Relaxed surfaces of FeN (P63mc)

Miller indices refer to the conventional cell with roughly a = 2.9 Å, c = 5.0 Å. A slab's termination, or an adsorbate's site, needn't be the most stable one. Unless it was free, the lattice is the bulk crystal's, which may come from another functional.

A (10-10) slab (12 Fe and 12 N atoms), relaxed in PBEsol with the first 8 atoms held:
24
Lattice="2.9075 0 0 0 5.0021 0 0 0 27.5691" pbc="T T F"
Fe 1.454 0.003 12.106
N 1.454 1.833 12.106
Fe 0 2.504 12.945
N 0 4.334 12.945
Fe 0 0.003 14.624
N 0 1.833 14.624
Fe 1.454 2.504 15.463
N 1.454 4.334 15.463
Fe 1.454 0.411 7.323
N 1.454 2.114 7.384
N 0 4.404 7.665
Fe 0 2.616 8.19
Fe 0 0.06 9.402
N 0 1.864 9.854
N 1.454 4.618 10.368
Fe 1.454 2.784 10.517
Fe 1.454 0.283 17.052
N 1.454 2.117 17.201
N 0 4.365 17.715
Fe 0 2.561 18.167
Fe 0 0.115 19.379
N 0 1.903 19.904
Fe 1.454 2.912 20.246
N 1.454 4.615 20.185

A (0001) slab (6 Fe and 6 N atoms), relaxed in PBEsol with the first 4 atoms held:
12
Lattice="2.9075 0 0 -1.4537 2.518 0 0 0 27.3168" pbc="T T F"
N 0 1.679 12.072
Fe 1.454 0.839 12.744
N 1.454 0.839 14.573
Fe 0 1.679 15.245
N 0 1.679 7.14
Fe 1.454 0.839 7.685
N 1.454 0.839 9.538
Fe 0 1.679 10.262
N 0 1.679 17.06
Fe 1.454 0.839 17.827
N 1.454 0.839 19.668
Fe 0 1.679 20.03

A (21-30) slab (22 Fe and 22 N atoms), relaxed in PBEsol with the first 16 atoms held:
44
Lattice="5.0021 0 0 0 7.6925 0 0 0 23.9742" pbc="T T F"
Fe 2.504 4.945 10.242
N 4.334 4.945 10.242
Fe 0.003 1.648 10.877
N 1.833 1.648 10.877
Fe 2.504 0 11.194
N 4.334 0 11.194
Fe 0.003 4.396 11.828
N 1.833 4.396 11.828
Fe 2.504 2.747 12.146
N 4.334 2.747 12.146
Fe 0.003 7.143 12.78
N 1.833 7.143 12.78
Fe 2.504 5.495 13.097
N 4.334 5.495 13.097
Fe 0.003 2.198 13.732
N 1.833 2.198 13.732
N 1.567 5.844 7.054
Fe 4.896 6.153 7.365
N 4.37 4.544 7.584
Fe 2.651 4.653 7.709
Fe 2.303 7.065 8.126
N 1.867 1.053 8.239
Fe 0.155 0.977 8.424
N 4.091 7.258 8.497
Fe 4.764 3.644 9.047
N 1.561 4.002 8.959
Fe 2.269 2.404 9.28
N 4.053 2.032 9.351
Fe 0.104 6.615 9.946
N 1.939 6.632 9.873
Fe 2.605 0.528 14.028
N 4.44 0.511 14.101
N 1.552 5.111 14.623
Fe 4.77 4.739 14.695
Fe 2.263 3.499 14.928
N 4.062 3.141 15.015
Fe 2.656 6.166 15.55
N 1.589 7.578 15.478
N 4.368 6.09 15.735
Fe 4.805 0.078 15.848
Fe 0.15 2.491 16.265
N 1.869 2.599 16.39
Fe 2.395 0.99 16.609
N 4.068 1.299 16.92

A (11-20) slab (16 Fe and 16 N atoms), relaxed in PBEsol with the first 16 atoms held:
32
Lattice="5.0021 0 0 0 5.0359 0 0 0 24.3162" pbc="T T F"
Fe 2.504 1.679 9.977
N 4.334 1.679 9.977
Fe 0.003 3.357 9.977
N 1.833 3.357 9.977
Fe 0.003 0.839 11.431
N 1.833 0.839 11.431
Fe 2.504 4.197 11.431
N 4.334 4.197 11.431
Fe 2.504 1.679 12.885
N 4.334 1.679 12.885
Fe 0.003 3.357 12.885
N 1.833 3.357 12.885
Fe 0.003 0.839 14.339
N 1.833 0.839 14.339
Fe 2.504 4.197 14.339
N 4.334 4.197 14.339
N 3.997 1.673 7.021
N 1.496 3.363 7.021
Fe 2.337 1.876 7.41
Fe 4.839 3.16 7.41
Fe 4.813 0.876 8.417
Fe 2.312 4.16 8.417
N 1.625 0.788 8.634
N 4.126 4.248 8.634
N 4.126 1.73 15.682
N 1.625 3.306 15.682
Fe 2.312 1.642 15.899
Fe 4.813 3.394 15.899
Fe 4.839 0.642 16.906
Fe 2.337 4.394 16.906
N 1.496 0.845 17.295
N 3.997 4.191 17.295
